Relaxed point defects in CuIn2Se3Br (Cm)

Each is one defect in a periodic cell, named by the atoms that it adds and removes. Nearby atoms may have rearranged, and its site needn't be the most stable one. Unless it was free, the lattice is the bulk crystal's, which may come from another functional.

Cu in place of one In atom (Br8Cu9In15Se24, charge -2), relaxed in r2SCAN:
56
Lattice="1.1704 8.2325 -7.0078 1.1704 -8.2325 -7.0078 -13.6448 0 -0.0741" pbc="T T T"
Br -8.774 0 -13.725
Se -5.613 -2.045 -11.995
Se -5.612 2.034 -11.994
Se 1.174 -0.002 -11.948
In -11.618 -2.047 -10.652
In -11.615 2.044 -10.653
In -5.05 -0.003 -10.47
Se -2.303 -4.111 -10.343
Se -9.075 -1.915 -10.29
Se -2.346 0 -10.333
Se -9.076 1.907 -10.284
Se -2.301 4.11 -10.338
In -8.602 -3.996 -8.896
Cu -8.676 -0.005 -8.861
In -8.602 3.993 -8.897
In -1.697 -2.04 -8.835
In -1.695 2.04 -8.832
Se -6.312 0 -8.254
Se 0.79 -6.166 -8.215
Se -6.072 -4.109 -8.221
Se 0.803 -2.035 -8.201
Se 0.805 2.046 -8.203
Se -6.072 4.11 -8.224
Se 0.793 6.173 -8.214
Cu -5.639 -6.168 -7.063
Cu -12.436 -4.096 -7.093
Cu -5.681 -1.982 -7.123
Cu -5.683 1.984 -7.12
Cu -12.434 4.106 -7.09
Cu -5.64 6.169 -7.064
Cu -12.306 0.01 -7.041
Br -3.106 -6.188 -6.694
Br -9.928 -4.204 -6.7
Br -3.129 -2.067 -6.708
Br -9.906 -0.012 -6.747
Br -3.13 2.069 -6.706
Br -9.927 4.211 -6.697
Br -3.107 6.188 -6.693
Se 0.016 -4.141 -4.955
Se -6.786 -2.074 -5.009
Se -0.003 -0.002 -4.98
Se -6.791 2.064 -5.01
Se 0.013 4.136 -4.954
In -12.894 -2.062 -3.689
In -12.894 2.06 -3.689
In -6.136 -4.131 -3.597
In -6.134 -0.003 -3.63
In -6.138 4.123 -3.598
Se -10.267 -2.079 -3.371
Se -10.268 2.078 -3.371
Se -3.474 -0.002 -3.336
In -9.751 0.001 -1.873
In -2.885 -2.066 -1.833
In -2.888 2.067 -1.835
Se -7.23 0 -1.228
Cu 0 0.006 -0.004

Cu in place of one In atom (Br8Cu9In15Se24, charge -1, atomic moments summing to 0.9 μB), relaxed in r2SCAN:
56
Lattice="1.1704 8.2325 -7.0078 1.1704 -8.2325 -7.0078 -13.6448 0 -0.0741" pbc="T T T"
Br -8.776 0.001 -13.724
Se -5.638 -2.049 -12.002
Se 1.158 -0.002 -11.955
Se -5.636 2.043 -12.002
In -11.637 -2.041 -10.66
In -11.629 2.03 -10.657
In -5.032 -0.003 -10.511
Se -2.295 -4.108 -10.345
Se -9.086 -1.903 -10.294
Se -2.346 -0.001 -10.341
Se -9.075 1.895 -10.289
Se -2.291 4.107 -10.343
In -8.622 -3.993 -8.892
In -8.617 3.993 -8.89
In -1.706 -2.039 -8.832
Cu -8.666 -0.001 -8.849
In -1.702 2.037 -8.83
Se -6.307 0.001 -8.268
Se 0.791 -6.166 -8.211
Se -6.079 -4.098 -8.236
Se 0.797 -2.034 -8.201
Se 0.804 2.036 -8.198
Se -6.073 4.097 -8.235
Se 0.791 6.169 -8.21
Cu -5.641 -6.162 -7.062
Cu -12.437 -4.093 -7.092
Cu -5.682 -1.985 -7.105
Cu -5.676 1.98 -7.109
Cu -12.433 4.099 -7.092
Cu -5.644 6.163 -7.064
Cu -12.26 0.002 -7.047
Br -3.115 -6.173 -6.695
Br -9.93 -4.184 -6.693
Br -3.139 -2.045 -6.7
Br -9.87 -0.004 -6.736
Br -3.132 2.06 -6.698
Br -9.927 4.191 -6.692
Br -3.117 6.181 -6.693
Se -6.809 -2.066 -4.997
Se 0.028 -0.004 -4.983
Se -6.805 2.062 -5
Se 0.015 4.137 -4.954
Se 0.024 -4.148 -4.949
In -12.894 -2.068 -3.682
In -12.895 2.064 -3.684
In -6.111 -4.133 -3.61
In -6.11 0 -3.623
In -6.115 4.129 -3.611
Se -10.262 -2.09 -3.366
Se -10.263 2.086 -3.366
Se -3.463 -0.001 -3.339
In -9.76 0 -1.87
In -2.889 -2.066 -1.828
In -2.888 2.066 -1.831
Se -7.232 0.001 -1.233
Cu -0.001 0.004 -0.003

In in place of one Br atom (Br7Cu8In17Se24, charge +2), relaxed in r2SCAN:
56
Lattice="1.1704 8.2325 -7.0078 1.1704 -8.2325 -7.0078 -13.6448 0 -0.0741" pbc="T T T"
Se -5.666 -2.004 -12.064
Se -5.641 2.079 -12.051
Se 1.408 -0.013 -11.961
In -4.886 0.044 -10.658
In -11.836 -2.13 -10.591
In -11.725 2.129 -10.628
Se -9.154 -1.994 -10.412
Se -9.084 2.11 -10.387
Se -2.261 4.125 -10.351
Se -2.294 -4.101 -10.348
Se -2.247 0.004 -10.347
In -8.439 4.192 -8.953
In -8.472 -4.163 -8.914
In -1.789 -2.055 -8.79
In -8.493 0.085 -8.841
In -1.757 2.07 -8.805
Se -5.992 -4.093 -8.262
Se -5.991 0.01 -8.259
Se 0.79 6.099 -8.277
Se 0.786 -6.227 -8.198
Se 0.743 -2.083 -8.154
Se 0.782 2.015 -8.203
Se -5.975 4.135 -8.24
Cu -5.533 -6.147 -7.055
Cu -12.42 -4.153 -7.094
Cu -5.606 -2.045 -7.053
Cu -12.428 -0.025 -7.075
Cu -5.601 2.059 -7.056
Cu -5.583 6.225 -7.098
Cu 1.115 4.061 -7.023
Br -9.924 -4.142 -6.8
Br -9.928 0.021 -6.738
Br -9.936 4.322 -6.726
Br -3.076 -6.151 -6.63
Br -3.127 -2.041 -6.625
Br -3.109 2.077 -6.645
Br -3.089 6.2 -6.638
In -10.114 7.172 -6.203
Se -0.006 -4.131 -4.999
Se -6.859 -2.056 -5.034
Se -0.04 -0.013 -4.998
Se -6.87 2.085 -5.05
Se -0.011 4.081 -4.956
In -6.068 -4.089 -3.659
In -12.887 -2.062 -3.748
In -6.172 0.017 -3.659
In -12.924 2.011 -3.671
In -6.108 4.126 -3.674
Se -10.26 -1.97 -3.368
Se -3.509 0.015 -3.337
Se -10.293 1.969 -3.298
In -2.963 -2.034 -1.822
In -2.942 2.062 -1.814
In -9.774 -0.018 -1.635
Se -7.21 0.049 -1.213
Cu -0.068 -0.107 -0.112

In in place of one Br atom (Br7Cu8In17Se24, charge -2), relaxed in r2SCAN:
56
Lattice="1.1704 8.2325 -7.0078 1.1704 -8.2325 -7.0078 -13.6448 0 -0.0741" pbc="T T T"
Cu 2.085 -0.003 -13.897
In -9.234 0.022 -12.946
Se -5.586 -2.062 -12.127
Se -5.582 2.054 -12.126
Se 0.786 0 -11.891
In -11.837 -2.036 -10.687
In -4.964 -0.004 -10.694
In -11.833 2.037 -10.681
Se -9.163 -1.986 -10.513
Se -9.158 1.974 -10.521
Se -2.29 -4.035 -10.414
Se -2.28 4.03 -10.402
Se -2.355 0 -10.28
In -8.597 -4.225 -9.055
In -8.603 4.207 -9.014
In -8.571 -0.003 -8.943
In -1.757 -2.065 -8.79
In -1.752 2.06 -8.779
Se -6.03 -4.135 -8.32
Se -6.059 -0.002 -8.299
Se -6.014 4.13 -8.314
Se 0.795 -6.222 -8.18
Se 0.777 -2.086 -8.177
Se 0.782 2.088 -8.17
Se 0.805 6.216 -8.179
Cu -5.497 -6.176 -7.154
Cu -5.662 -2.082 -7.151
Cu -5.501 6.174 -7.153
Cu -12.426 -4.155 -7.058
Cu -12.465 0 -7.091
Cu -5.649 2.079 -7.149
Cu -12.415 4.16 -7.044
Br -9.921 -0.015 -6.776
Br -2.983 -6.078 -6.717
Br -9.904 -4.305 -6.731
Br -9.907 4.263 -6.676
Br -2.986 6.075 -6.705
Br -3.15 -2.048 -6.647
Br -3.141 2.023 -6.634
Se -6.816 -2.072 -5.078
Se -6.814 2.052 -5.079
Se -0.008 -0.007 -4.957
Se 0.05 -4.045 -4.911
Se 0.038 4.041 -4.909
In -6.094 -4.121 -3.678
In -6.06 -0.009 -3.701
In -6.105 4.111 -3.684
In -12.761 -1.992 -3.613
In -12.774 1.988 -3.618
Se -3.401 -0.005 -3.426
Se -10.214 1.755 -3.288
Se -10.208 -1.761 -3.249
In -2.855 -2.086 -1.924
In -2.86 2.086 -1.938
Se -6.988 -0.002 -1.309
In -9.691 0.016 -1.166

In in place of one Br atom (Br7Cu8In17Se24, charge +1, atomic moments summing to 0.7 μB), relaxed in r2SCAN:
56
Lattice="1.1704 8.2325 -7.0078 1.1704 -8.2325 -7.0078 -13.6448 0 -0.0741" pbc="T T T"
In -9.024 -0.89 -13.193
Se -5.655 -2.008 -12.068
Se -5.622 2.07 -12.056
Se 1.183 -0.015 -11.922
In -4.9 0.033 -10.652
In -11.821 -2.112 -10.604
In -11.747 2.093 -10.644
Se -9.102 2.046 -10.4
Se -2.261 4.123 -10.36
Se -2.305 -4.098 -10.347
Se -9.152 -2.065 -10.323
Se -2.262 0.001 -10.342
In -8.469 4.178 -9.007
In -8.512 -4.207 -8.842
In -1.762 -2.058 -8.796
In -8.514 0.034 -8.824
In -1.736 2.072 -8.815
Se -6.001 -4.095 -8.251
Se -6.002 0.014 -8.254
Se -6 4.135 -8.263
Se 0.795 6.129 -8.27
Se 0.81 -6.209 -8.201
Se 0.761 -2.088 -8.152
Se 0.79 2.033 -8.193
Cu -5.536 -6.156 -7.073
Cu -12.421 -4.155 -7.069
Cu -5.603 -2.042 -7.06
Cu -12.43 -0.022 -7.076
Cu -5.6 2.076 -7.074
Cu -5.589 6.222 -7.108
Cu 0.954 8.156 -7.064
Cu 1.125 4.091 -7.025
Br -9.911 4.358 -6.788
Br -3.054 -6.145 -6.653
Br -9.923 -4.187 -6.698
Br -9.926 0.052 -6.708
Br -3.102 2.077 -6.665
Br -3.082 6.169 -6.673
Br -3.112 -2.033 -6.638
Se -6.84 2.082 -5.054
Se -0.015 -4.129 -4.975
Se -6.825 -2.045 -5.03
Se -0.02 -0.009 -4.982
Se 0.01 4.078 -4.949
In -6.073 -4.093 -3.662
In -12.844 -2.061 -3.737
In -6.133 0.027 -3.65
In -12.859 2.012 -3.67
In -6.131 4.129 -3.662
Se -10.223 -2.003 -3.459
Se -3.465 0.025 -3.36
Se -10.246 1.984 -3.334
In -2.934 -2.029 -1.846
In -2.904 2.068 -1.827
In -9.786 -0.045 -1.62
Se -7.169 0.042 -1.249

In in place of one Br atom (Br7Cu8In17Se24, charge -1, atomic moments summing to 0.6 μB), loosely relaxed in r2SCAN:
56
Lattice="1.1704 8.2325 -7.0078 1.1704 -8.2325 -7.0078 -13.6448 0 -0.0741" pbc="T T T"
Cu 2.068 -0.001 -13.919
In -9.159 0.037 -12.931
Se -5.591 -2.059 -12.118
Se -5.596 2.042 -12.116
Se 0.873 0 -11.869
In -11.822 -2.066 -10.667
In -4.939 -0.007 -10.689
In -11.821 2.067 -10.662
Se -9.151 -2.031 -10.47
Se -9.15 2.039 -10.461
Se -2.289 -4.08 -10.385
Se -2.287 4.072 -10.379
Se -2.321 -0.005 -10.314
In -8.57 -4.206 -8.999
In -8.573 4.207 -8.968
In -8.564 0.002 -8.929
In -1.75 -2.069 -8.804
In -1.75 2.06 -8.802
Se -6.033 -4.136 -8.31
Se -6.053 -0.005 -8.301
Se -6.025 4.128 -8.304
Se 0.81 -6.217 -8.19
Se 0.776 -2.083 -8.175
Se 0.776 2.085 -8.171
Se 0.821 6.209 -8.182
Cu -5.521 -6.191 -7.149
Cu -12.427 -4.15 -7.067
Cu -5.656 -2.079 -7.142
Cu -12.462 0.001 -7.093
Cu -5.65 2.069 -7.143
Cu -12.407 4.149 -7.052
Cu -5.509 6.183 -7.146
Br -9.926 -0.017 -6.773
Br -3.015 -6.093 -6.698
Br -9.91 -4.283 -6.743
Br -3.146 -2.046 -6.669
Br -3.141 2.028 -6.664
Br -9.901 4.227 -6.703
Br -3.006 6.088 -6.687
Se -6.811 -2.065 -5.073
Se -6.805 2.045 -5.072
Se 0.002 -0.005 -4.958
Se 0.03 -4.061 -4.934
Se 0.025 4.059 -4.934
In -6.109 -4.12 -3.682
In -6.075 -0.01 -3.675
In -6.109 4.106 -3.685
In -12.78 -2.011 -3.639
In -12.784 2.008 -3.645
Se -3.405 -0.008 -3.391
Se -10.204 1.881 -3.365
Se -10.205 -1.874 -3.325
In -2.861 -2.073 -1.878
In -2.868 2.063 -1.888
In -9.777 0.022 -1.318
Se -7.066 -0.006 -1.305

In in place of one Se atom (Br8Cu8In17Se23, charge +1), relaxed in r2SCAN:
56
Lattice="1.1704 8.2325 -7.0078 1.1704 -8.2325 -7.0078 -13.6448 0 -0.0741" pbc="T T T"
Br -8.973 0.002 -13.797
In 0.179 -0.043 -12.905
Se -5.632 -2.017 -11.991
Se -5.633 2.004 -11.993
In -4.83 -0.005 -10.603
Se -2.328 -4.027 -10.4
In -11.657 -1.549 -10.396
In -11.664 1.557 -10.4
Se -2.333 4.012 -10.41
Se -9.016 -2.005 -10.306
Se -2.144 -0.005 -10.266
Se -9.019 2.01 -10.302
In -8.574 -4.099 -8.824
In -8.379 0.004 -8.76
In -8.585 4.101 -8.817
In -1.672 -2.101 -8.728
In -1.674 2.098 -8.73
Se 0.719 -6.044 -8.285
Se 0.714 6.039 -8.294
Se -6.045 -4.118 -8.221
Se -5.864 -0.003 -8.174
Se -6.054 4.114 -8.22
Se 0.798 -2.112 -7.988
Se 0.792 2.155 -7.994
Cu -5.717 -6.186 -7.077
Cu -5.733 6.187 -7.084
Cu -5.59 -2.088 -7.012
Cu 1.136 0.025 -6.973
Cu -5.596 2.084 -7.016
Cu -12.414 -4.17 -6.874
Br -3.099 -6.227 -6.803
Cu -12.425 4.202 -6.829
Br -3.115 6.193 -6.821
Br -9.918 0.002 -6.704
Br -9.911 -4.205 -6.65
Br -3.086 -2.163 -6.606
Br -3.091 2.16 -6.609
Br -9.921 4.211 -6.64
Se -6.865 -2.091 -5.02
Se -6.864 2.078 -5.018
Se 0.013 0.002 -4.878
Se 0.063 -4.494 -4.796
Se 0.034 4.5 -4.756
In -12.912 -2.215 -3.75
In -6.206 -0.006 -3.653
In -12.91 2.213 -3.742
In -6.162 -4.137 -3.62
In -6.155 4.128 -3.62
Se -3.529 -0.002 -3.479
Se -10.291 -2.102 -3.389
Se -10.289 2.104 -3.393
In -2.933 -2.098 -2.054
In -2.928 2.085 -2.041
In -9.83 0.002 -1.902
Se -7.309 0.002 -1.247
Cu 0.016 -0.005 -0.653

In in place of one Se atom (Br8Cu8In17Se23, charge +3), relaxed in r2SCAN:
56
Lattice="1.1704 8.2325 -7.0078 1.1704 -8.2325 -7.0078 -13.6448 0 -0.0741" pbc="T T T"
Br -8.925 0.004 -13.764
In 0.135 -0.014 -12.562
Se -5.688 -2.053 -12.009
Se -5.688 2.044 -12.007
In -4.945 -0.004 -10.654
Se -2.311 -4.064 -10.398
Se -9.078 -2.055 -10.382
Se -9.078 2.059 -10.378
Se -2.31 4.058 -10.401
In -11.628 -2.461 -10.334
Se -2.255 0 -10.305
In -11.624 2.483 -10.319
In -8.477 -4.153 -8.83
In -1.796 -2.09 -8.779
In -8.513 0.001 -8.799
In -1.794 2.092 -8.777
In -8.475 4.156 -8.823
Se 0.723 -6.063 -8.215
Se -5.973 -4.111 -8.221
Se -5.995 0 -8.236
Se -5.971 4.111 -8.217
Se 0.728 6.05 -8.218
Se 0.735 -2.013 -8.091
Se 0.736 2.017 -8.084
Cu -5.713 -6.174 -7.06
Cu -5.711 6.177 -7.061
Cu -12.351 -4.052 -6.995
Cu -5.609 -2.044 -7.038
Cu -12.358 0 -6.957
Cu -5.609 2.042 -7.034
Cu -12.351 4.045 -6.964
Br -3.013 -6.306 -6.693
Br -9.904 -4.122 -6.702
Br -9.91 0 -6.664
Br -9.9 4.127 -6.694
Br -3.003 6.298 -6.697
Br -3.11 -2.087 -6.616
Br -3.11 2.087 -6.614
Se -0.035 -4.113 -4.965
Se -6.867 -2.068 -5.034
Se -6.87 2.059 -5.032
Se -0.064 -0.001 -4.947
Se -0.051 4.11 -4.95
In -6.143 -4.109 -3.654
In -12.879 -2.016 -3.658
In -6.18 -0.004 -3.655
In -12.882 2.014 -3.654
In -6.143 4.106 -3.656
Se -10.262 -2.058 -3.384
Se -3.5 0 -3.444
Se -10.265 2.059 -3.387
In -2.923 -2.073 -1.997
In -2.929 2.071 -1.99
In -9.744 0.002 -1.83
Se -7.226 -0.001 -1.221
Cu 0.03 -0.007 -0.542

In in place of one Se atom (Br8Cu8In17Se23, charge -1), loosely relaxed in r2SCAN:
56
Lattice="1.1704 8.2325 -7.0078 1.1704 -8.2325 -7.0078 -13.6448 0 -0.0741" pbc="T T T"
Cu 2.077 0.006 -13.905
Br -8.911 0.002 -13.706
Se -5.828 -2.123 -12.12
Se -5.84 2.102 -12.128
Se 0.937 0.013 -11.74
In -4.665 0 -11.107
In -1.912 -0.041 -10.73
Se -2.315 -4.294 -10.369
In -11.76 -2.063 -10.449
Se -9.112 -2.026 -10.408
Se -9.134 2.049 -10.398
In -11.787 2.096 -10.438
Se -2.317 4.192 -10.337
In -8.533 -4.092 -8.897
In -1.57 -2.115 -8.946
In -8.336 0.014 -8.921
In -1.632 1.996 -8.869
In -8.537 4.111 -8.888
In -1.849 6.157 -8.781
Se -5.797 0.014 -8.514
Se -6.014 -4.076 -8.356
Se -6.018 4.07 -8.356
Se 0.672 -6.172 -8.092
Se 0.672 6.182 -8.093
Se 0.922 -2.123 -7.974
Se 0.89 2.142 -7.971
Cu -5.5 -1.978 -7.185
Cu -5.784 -6.142 -7.147
Cu -5.521 1.988 -7.147
Cu -5.783 6.138 -7.142
Cu -12.338 0.017 -7.012
Cu -12.376 -4.19 -6.911
Cu -12.385 4.204 -6.914
Br -3.023 -2.183 -6.771
Br -9.765 -0.002 -6.776
Br -9.854 -4.196 -6.706
Br -3.053 2.185 -6.687
Br -9.859 4.204 -6.698
Br -3.226 -6.216 -6.601
Br -3.225 6.214 -6.607
Se -6.779 -2.063 -5.17
Se -6.821 2.033 -5.144
Se 0.032 0.008 -4.916
Se -0.005 -4.147 -4.847
Se -0.001 4.171 -4.841
In -6.084 -4.131 -3.765
In -6.087 4.102 -3.763
In -6.158 -0.017 -3.735
In -12.999 -2.046 -3.553
In -13.001 2.066 -3.554
Se -10.341 -2.042 -3.353
Se -10.344 2.056 -3.355
Se -3.52 -0.03 -3.307
In -9.807 0.009 -1.809
In -3.019 2.006 -1.762
Se -7.269 -0.004 -1.308

In in place of one Se atom (Br8Cu8In17Se23, charge -3), loosely relaxed in r2SCAN:
56
Lattice="1.1704 8.2325 -7.0078 1.1704 -8.2325 -7.0078 -13.6448 0 -0.0741" pbc="T T T"
Br -8.786 -0.002 -13.787
Se -5.794 -2.046 -12.003
Se -5.788 2.026 -12.003
Se 1.454 -0.007 -11.898
In -1.654 -0.001 -11.321
In -4.493 -0.013 -10.666
In -11.779 -2.086 -10.442
In -11.774 2.074 -10.444
Se -2.334 -4.074 -10.347
Se -9.125 -2.042 -10.299
Se -9.122 2.037 -10.299
Se -2.341 4.062 -10.327
In -1.984 -1.601 -8.918
In -1.976 1.596 -8.916
In -8.487 -4.106 -8.847
In -8.49 4.103 -8.843
In -8.465 -0.002 -8.746
Se -5.992 -4.082 -8.268
Se -5.973 -0.004 -8.282
Se -5.995 4.074 -8.267
Se 0.702 -6.157 -8.193
Se 0.697 6.158 -8.194
Se 0.723 -2.089 -8.077
Se 0.722 2.086 -8.079
Cu -12.439 0 -7.095
Cu -5.804 -6.145 -7.049
Cu -12.436 -4.126 -7.042
Cu -5.55 -2.008 -7.014
Cu -5.546 2.001 -7.012
Cu -12.44 4.127 -7.048
Cu -5.802 6.141 -7.047
Br -3.162 -6.209 -6.79
Br -3.164 6.208 -6.777
Br -9.902 -4.211 -6.713
Br -9.906 4.209 -6.711
Br -9.921 0 -6.619
Br -3.116 -2.221 -6.533
Br -3.111 2.216 -6.537
Se -6.886 -2.073 -5.025
Se -6.887 2.056 -5.026
Se 0.045 -4.175 -4.898
Se 0.034 -0.006 -4.926
Se 0.045 4.16 -4.901
In -6.082 -4.168 -3.714
In -6.117 -0.007 -3.695
In -6.079 4.152 -3.715
In -12.952 -2.08 -3.618
In -12.949 2.069 -3.62
Se -3.472 0.001 -3.451
Se -10.3 -2.079 -3.363
Se -10.298 2.072 -3.363
In -2.979 -2.103 -1.965
In -2.97 2.105 -1.971
In -9.694 -0.003 -1.887
Se -7.2 -0.004 -1.259
Cu -0.01 0 -0.102

In in place of one Se atom (Br8Cu8In17Se23, charge -2, atomic moments summing to 0.6 μB), relaxed in r2SCAN:
56
Lattice="1.1704 8.2325 -7.0078 1.1704 -8.2325 -7.0078 -13.6448 0 -0.0741" pbc="T T T"
Br -8.799 0.053 -13.756
Se -5.827 -2.134 -11.999
Se 1.334 0.029 -11.913
Se -5.608 1.902 -11.916
In -1.695 0.17 -11.463
In -4.538 -0.254 -10.601
In -4.849 4.001 -10.636
In -11.829 -2.069 -10.479
In -11.727 2.115 -10.504
Se -2.359 -4.001 -10.352
Se -9.173 -2.037 -10.331
Se -9.077 2.05 -10.338
Se -2.272 4.01 -10.243
In -8.537 -4.095 -8.852
In -2.181 -1.522 -8.902
In -8.476 -0.007 -8.792
In -1.755 1.597 -8.82
In -8.487 4.111 -8.84
Se 0.722 -6.123 -8.223
Se -6.041 -4.109 -8.249
Se 0.564 -2.019 -8.168
Se -5.986 -0.037 -8.245
Se -5.992 4.046 -8.224
Se 0.743 6.203 -8.194
Se 0.848 2.117 -8.085
Cu -12.422 -0.017 -7.126
Cu -5.796 -6.162 -7.038
Cu 1.133 -4.037 -7.044
Cu -5.602 -2.046 -6.981
Cu -5.518 1.98 -6.993
Cu -12.438 4.181 -7.036
Cu -5.795 6.126 -7.027
Br -3.133 -6.132 -6.843
Br -3.145 6.235 -6.758
Br -9.982 -4.145 -6.735
Br -9.91 -0.058 -6.66
Br -9.897 4.21 -6.705
Br -3.08 2.204 -6.554
Br -3.156 -2.217 -6.509
Se -6.875 -2.171 -4.962
Se 0.046 0.01 -4.961
Se -6.874 1.973 -5.025
Se 0.044 -4.134 -4.929
Se 0.018 4.163 -4.918
In -6.118 -0.077 -3.66
In -12.921 2.077 -3.652
In -6.109 4.058 -3.693
In -12.932 -2.05 -3.636
Se -10.286 -2.065 -3.354
Se -3.468 -0.012 -3.445
Se -10.279 2.073 -3.373
In -2.923 2.135 -2.039
In -2.925 -2.095 -1.94
In -9.712 0.007 -1.861
Se -7.211 -0.028 -1.229
Cu -0.026 0.047 -0.082

In in place of one Cu atom (Br8Cu7In17Se24, charge +2), relaxed in r2SCAN:
56
Lattice="1.1704 8.2325 -7.0078 1.1704 -8.2325 -7.0078 -13.6448 0 -0.0741" pbc="T T T"
Br -8.656 -0.002 -13.721
Se -5.663 -2.05 -12.029
Se -5.663 2.041 -12.029
Se 1.113 -0.003 -11.798
In -11.706 -2.164 -10.555
In -4.951 -0.003 -10.629
In -11.706 2.16 -10.555
Se -2.306 -4.094 -10.366
Se -9.092 -2.057 -10.377
Se -9.092 2.054 -10.376
Se -2.309 4.093 -10.367
Se -2.301 -0.002 -10.328
In -8.516 -4.108 -8.834
In -1.795 -2.055 -8.792
In -8.54 -0.001 -8.815
In -1.799 2.055 -8.795
In -8.519 4.106 -8.831
Se 0.729 -6.019 -8.316
Se 0.726 6.018 -8.319
Se -6.013 -4.117 -8.227
Se 0.741 -2.051 -8.17
Se -6.029 0.001 -8.219
Se 0.736 2.05 -8.173
Se -6.015 4.118 -8.227
Cu -5.607 -6.173 -7.051
Cu -5.607 -2.056 -7.051
Cu -12.428 0.001 -7.081
Cu -5.608 2.059 -7.051
Cu -5.607 6.175 -7.051
Cu -12.392 -4.051 -7.027
Cu -12.415 4.055 -7.029
Br -9.926 -4.174 -6.695
Br -9.952 0.001 -6.685
Br -9.942 4.169 -6.701
Br -3.088 -6.201 -6.631
Br -3.109 -2.074 -6.615
Br -3.109 2.078 -6.615
Br -3.088 6.203 -6.631
Se -0.034 -4.134 -4.97
Se -6.838 -2.064 -5.024
Se -0.058 -0.003 -5.007
Se -6.838 2.059 -5.023
Se -0.043 4.127 -4.965
In -12.844 -2.047 -3.796
In -12.845 2.043 -3.794
In -6.115 -0.001 -3.665
In -6.139 -4.126 -3.646
In -6.136 4.122 -3.645
Se -10.244 -2.096 -3.427
Se -3.454 -0.001 -3.375
Se -10.244 2.092 -3.427
In -9.624 -0.001 -2.007
In -3.058 -2.076 -1.854
In -3.056 2.077 -1.853
Se -7.179 0 -1.229
In -13.605 -0.001 -0.094

In in place of one Cu atom (Br8Cu7In17Se24, charge +1, atomic moments summing to 0.7 μB), relaxed in r2SCAN:
56
Lattice="1.1704 8.2325 -7.0078 1.1704 -8.2325 -7.0078 -13.6448 0 -0.0741" pbc="T T T"
In -11.047 0.002 -13.977
Br -8.265 -0.004 -13.643
Se -5.681 -2.057 -12.047
Se -5.681 2.05 -12.047
Se 1.003 -0.001 -11.736
In -4.98 -0.002 -10.652
In -11.764 -2.123 -10.539
In -11.766 2.125 -10.539
Se -2.338 -4.071 -10.387
Se -9.135 -2.054 -10.353
Se -9.137 2.052 -10.352
Se -2.34 4.068 -10.385
Se -2.345 -0.002 -10.321
In -8.54 -4.122 -8.842
In -1.796 -2.057 -8.804
In -8.558 0.001 -8.816
In -1.8 2.056 -8.803
In -8.542 4.122 -8.842
Se 0.705 -6.019 -8.316
Se 0.704 6.021 -8.313
Se -6.032 -4.121 -8.246
Se -6.044 0 -8.239
Se -6.033 4.122 -8.247
Se 0.72 -2.058 -8.138
Se 0.717 2.055 -8.139
Cu -5.607 -6.178 -7.06
Cu -5.622 -2.061 -7.066
Cu -12.439 -0.001 -7.083
Cu -5.625 2.063 -7.067
Cu -5.607 6.18 -7.06
Cu -12.425 -4.086 -7.031
Cu -12.425 4.083 -7.037
Br -3.092 -6.185 -6.678
Br -9.946 -4.173 -6.703
Br -9.957 -0.001 -6.681
Br -9.948 4.168 -6.703
Br -3.094 6.182 -6.677
Br -3.128 -2.077 -6.635
Br -3.131 2.077 -6.633
Se -0.027 -4.144 -4.956
Se -6.845 -2.058 -5.036
Se -0.029 -0.003 -4.985
Se -6.845 2.051 -5.036
Se -0.024 4.143 -4.959
In -6.151 -4.128 -3.661
In -12.88 -2.058 -3.738
In -6.053 -0.002 -3.702
In -12.879 2.057 -3.742
In -6.149 4.123 -3.66
Se -10.257 -2.079 -3.412
Se -3.416 -0.002 -3.398
Se -10.256 2.079 -3.413
In -9.559 0.001 -1.992
In -3.019 -2.093 -1.886
In -3.017 2.092 -1.888
Se -7.091 0 -1.28
